Relaxed structures: R-3c Al2O3(0001) on P-6m2 InSe(0001)

3 cells of Al2O3(0001) on 4 of InSe(0001), with [1-100] along [11-20]; the film is strained by −2.1% and −2.1% in the plane and +1.1% along its normal. The learned potential PET-MAD placed the film on the substrate, for up to three pairs of terminations. DFT then relaxed up to 6 Å on each side of the interface, with the rest of the substrate held and the rest of the film rigid, and the same atoms of each slab alone.

The interface (48 Al, 32 In, 72 O and 32 Se atoms), relaxed in r2SCAN+rVV10:
184
Lattice="8.0519 0 0 -4.026 6.9732 0 0 0 64" pbc="T T F"
Se 0.005 0.007 7.416
Se 4.031 0.007 7.416
Se -2.008 3.493 7.416
Se 2.018 3.493 7.416
In 0.005 2.331 8.688
In 4.031 2.331 8.688
In -2.008 5.817 8.688
In 2.018 5.817 8.688
In 0 2.324 11.477
In 4.026 2.324 11.477
In -2.013 5.811 11.477
In 2.013 5.811 11.477
Se 0 0 12.745
Se 4.026 0 12.745
Se -2.013 3.487 12.745
Se 2.013 3.487 12.745
Se 2.013 1.162 15.867
Se 6.039 1.162 15.867
Se 0 4.649 15.867
Se 4.026 4.649 15.867
In 0 0 17.135
In 4.026 0 17.135
In -2.013 3.487 17.135
In 2.013 3.487 17.135
In 0 0 19.922
In 4.026 0 19.922
In -2.013 3.487 19.922
In 2.013 3.487 19.922
Se 2.013 1.162 21.191
Se 6.039 1.162 21.191
Se 0 4.649 21.191
Se 4.026 4.649 21.191
Se 0 0 24.312
Se 4.026 0 24.312
Se -2.013 3.487 24.312
Se 2.013 3.487 24.312
In 0 2.324 25.58
In 4.026 2.324 25.58
In -2.013 5.811 25.58
In 2.013 5.811 25.58
In 0 2.324 28.368
In 4.026 2.324 28.368
In -2.013 5.811 28.368
In 2.013 5.811 28.368
Se 0 0 29.636
Se 4.026 0 29.636
Se -2.013 3.487 29.636
Se 2.013 3.487 29.636
Se 2.013 1.162 32.757
Se 6.039 1.162 32.757
Se 0 4.649 32.757
Se 4.026 4.649 32.757
In 4.02 0.003 34.035
In -2.005 3.494 34.027
In 2.012 3.48 34.025
In 4.019 6.972 33.999
In 4.045 0.012 36.832
In 2.054 3.466 36.815
In 6.034 3.483 36.822
In 3.974 6.922 36.759
Se 1.943 1.097 38.044
Se 6.053 1.167 38.079
Se 4.036 4.636 38.098
Se 0.07 4.656 38.066
Al 1.089 0.457 40.721
Al 1.032 5.069 40.703
Al 5.096 2.757 40.939
O -0.343 1.285 41.038
O -1.495 3.568 41.028
O -3.002 5.774 41.037
O 2.489 5.864 41.019
O 5.048 1.092 41.065
O 2.525 1.231 41.108
O 1.033 3.422 41.051
O 3.668 3.62 41.055
O -0.352 5.953 41.064
Al 6.437 0.417 41.958
Al 2.401 2.766 41.991
Al -1.622 5.096 41.967
Al 3.749 0.427 42.246
Al -0.269 2.759 42.216
Al 3.736 5.093 42.205
O 6.431 1.893 43.21
O 1.145 2.044 43.242
O 3.669 2.035 43.238
O 2.414 4.212 43.233
O -0.371 4.353 43.229
O 5.169 4.353 43.206
O -1.617 6.526 43.243
O 1.154 6.687 43.237
O 3.655 6.678 43.221
Al 1.061 0.435 44.113
Al 5.093 2.762 44.127
Al 1.063 5.08 44.112
Al 6.429 0.431 44.557
Al 2.405 2.76 44.566
Al -1.617 5.086 44.558
O -0.176 1.151 45.426
O 2.304 1.151 45.426
O 5.09 1.328 45.426
O -1.722 3.475 45.426
O 3.85 3.475 45.426
O 1.064 3.652 45.426
O -0.176 5.799 45.426
O 2.304 5.8 45.426
O -2.962 5.976 45.426
Al 3.748 0.435 46.289
Al -0.278 2.759 46.289
Al 3.748 5.083 46.289
Al 1.064 0.435 46.746
Al 5.09 2.759 46.746
Al 1.064 5.084 46.746
O 3.748 1.866 47.609
O 0.962 2.044 47.608
O 6.534 2.043 47.608
O -0.278 4.191 47.609
O 2.508 4.368 47.608
O 4.988 4.368 47.608
O 3.748 6.515 47.609
O -1.518 6.692 47.608
O 0.962 6.692 47.608
Al 6.432 0.434 48.473
Al 2.406 2.759 48.473
Al -1.62 5.083 48.473
Al 3.748 0.435 48.928
Al -0.278 2.759 48.928
Al 3.748 5.083 48.928
O -0.38 1.151 49.792
O 5.192 1.151 49.792
O 2.406 1.328 49.792
O 1.166 3.475 49.792
O 3.646 3.475 49.792
O -1.62 3.652 49.792
O -2.86 5.799 49.792
O -0.38 5.8 49.792
O 2.406 5.976 49.792
Al 1.064 0.435 50.655
Al 5.09 2.759 50.655
Al 1.064 5.083 50.655
Al 6.432 0.435 51.112
Al 2.406 2.759 51.112
Al -1.62 5.084 51.112
O 1.063 1.866 51.975
O 3.85 2.043 51.975
O 6.33 2.044 51.975
O 5.089 4.191 51.975
O -0.176 4.368 51.975
O 2.304 4.368 51.975
O 1.063 6.515 51.975
O -1.722 6.692 51.975
O 3.85 6.692 51.975
Al 3.748 0.434 52.843
Al -0.278 2.759 52.843
Al 3.748 5.083 52.843
Al 1.064 0.434 53.281
Al 5.09 2.759 53.281
Al 1.064 5.083 53.281
O 2.492 1.163 54.169
O 5.007 1.158 54.169
O -0.281 1.306 54.169
O -1.534 3.488 54.169
O 0.981 3.482 54.169
O 3.745 3.631 54.169
O -3.045 5.807 54.169
O 2.492 5.812 54.169
O -0.281 5.955 54.169
Al 6.432 0.435 55.179
Al 2.406 2.759 55.179
Al -1.62 5.084 55.179
Al 3.748 0.435 55.428
Al -0.278 2.759 55.428
Al 3.748 5.084 55.428
O 6.505 1.897 56.346
O 3.634 1.965 56.348
O 1.103 2.093 56.347
O 2.479 4.221 56.346
O -0.392 4.289 56.348
O 5.129 4.417 56.347
O -1.547 6.546 56.346
O 3.634 6.613 56.348
O 1.103 6.741 56.347
Al 1.063 0.435 56.584
Al 5.089 2.76 56.584
Al 1.063 5.084 56.584

The strained slab of R-3c Al2O3(0001) alone (48 Al and 72 O atoms), relaxed in r2SCAN+rVV10:
120
Lattice="8.0519 0 0 -4.026 6.9732 0 0 0 28.8" pbc="T T F"
Al 1.066 0.418 6.535
Al 5.092 2.742 6.535
Al 1.066 5.067 6.535
O 5.054 1.084 6.749
O 2.521 1.214 6.749
O -0.351 1.28 6.749
O 1.028 3.409 6.749
O -1.505 3.539 6.749
O 3.675 3.604 6.749
O -2.998 5.733 6.749
O -0.351 5.929 6.749
O 2.521 5.863 6.749
Al 6.434 0.418 7.666
Al 2.408 2.742 7.666
Al -1.618 5.067 7.666
Al 3.75 0.418 7.916
Al -0.276 2.742 7.916
Al 3.75 5.067 7.916
O 6.437 1.869 8.928
O 1.15 2.019 8.928
O 3.663 2.014 8.928
O 2.411 4.193 8.928
O -0.363 4.338 8.928
O 5.176 4.343 8.928
O -1.615 6.518 8.928
O 1.15 6.668 8.928
O 3.663 6.663 8.928
Al 1.066 0.418 9.819
Al 5.092 2.742 9.819
Al 1.066 5.066 9.819
Al 6.434 0.418 10.257
Al 2.408 2.742 10.257
Al -1.618 5.066 10.257
O -0.174 1.133 11.126
O 2.306 1.134 11.126
O 5.092 1.31 11.126
O -1.72 3.458 11.126
O 3.852 3.458 11.126
O 1.066 3.635 11.126
O -0.174 5.782 11.126
O 2.306 5.782 11.126
O -2.96 5.959 11.126
Al 3.75 0.418 11.989
Al -0.276 2.742 11.989
Al 3.75 5.066 11.989
Al 1.066 0.418 12.446
Al 5.092 2.742 12.446
Al 1.066 5.066 12.446
O 3.75 1.849 13.309
O 0.964 2.026 13.309
O 6.536 2.026 13.309
O -0.276 4.174 13.309
O 2.51 4.351 13.309
O 4.99 4.351 13.309
O 3.75 6.498 13.309
O -1.516 6.675 13.309
O 0.964 6.675 13.309
Al 6.434 0.417 14.173
Al 2.408 2.742 14.173
Al -1.618 5.066 14.173
Al 3.75 0.418 14.628
Al -0.276 2.742 14.628
Al 3.75 5.066 14.628
O -0.378 1.134 15.492
O 5.194 1.133 15.492
O 2.408 1.31 15.492
O 1.168 3.458 15.492
O 3.648 3.458 15.492
O -1.618 3.635 15.492
O -2.858 5.782 15.492
O -0.378 5.782 15.492
O 2.408 5.959 15.492
Al 1.066 0.418 16.355
Al 5.092 2.742 16.355
Al 1.066 5.066 16.355
Al 6.434 0.418 16.812
Al 2.408 2.742 16.812
Al -1.618 5.066 16.812
O 1.066 1.849 17.675
O 3.852 2.026 17.675
O 6.332 2.026 17.675
O 5.092 4.174 17.675
O -0.174 4.351 17.675
O 2.306 4.351 17.675
O 1.066 6.498 17.675
O -1.72 6.675 17.675
O 3.852 6.675 17.675
Al 3.75 0.417 18.543
Al -0.276 2.742 18.543
Al 3.75 5.066 18.543
Al 1.066 0.417 18.981
Al 5.092 2.741 18.981
Al 1.066 5.066 18.981
O 2.494 1.146 19.869
O 5.009 1.141 19.869
O -0.278 1.289 19.869
O -1.531 3.471 19.869
O 0.983 3.465 19.869
O 3.748 3.614 19.869
O -3.043 5.79 19.869
O 2.494 5.795 19.869
O -0.278 5.938 19.869
Al 6.434 0.418 20.879
Al 2.408 2.742 20.879
Al -1.618 5.067 20.879
Al 3.75 0.418 21.128
Al -0.276 2.742 21.128
Al 3.75 5.067 21.128
O 3.636 1.947 22.048
O 6.507 1.88 22.046
O 1.105 2.075 22.047
O 2.481 4.204 22.046
O -0.39 4.272 22.048
O 5.131 4.4 22.047
O -1.545 6.528 22.046
O 3.636 6.596 22.048
O 1.105 6.724 22.047
Al 1.066 0.418 22.284
Al 5.092 2.743 22.284
Al 1.066 5.067 22.284
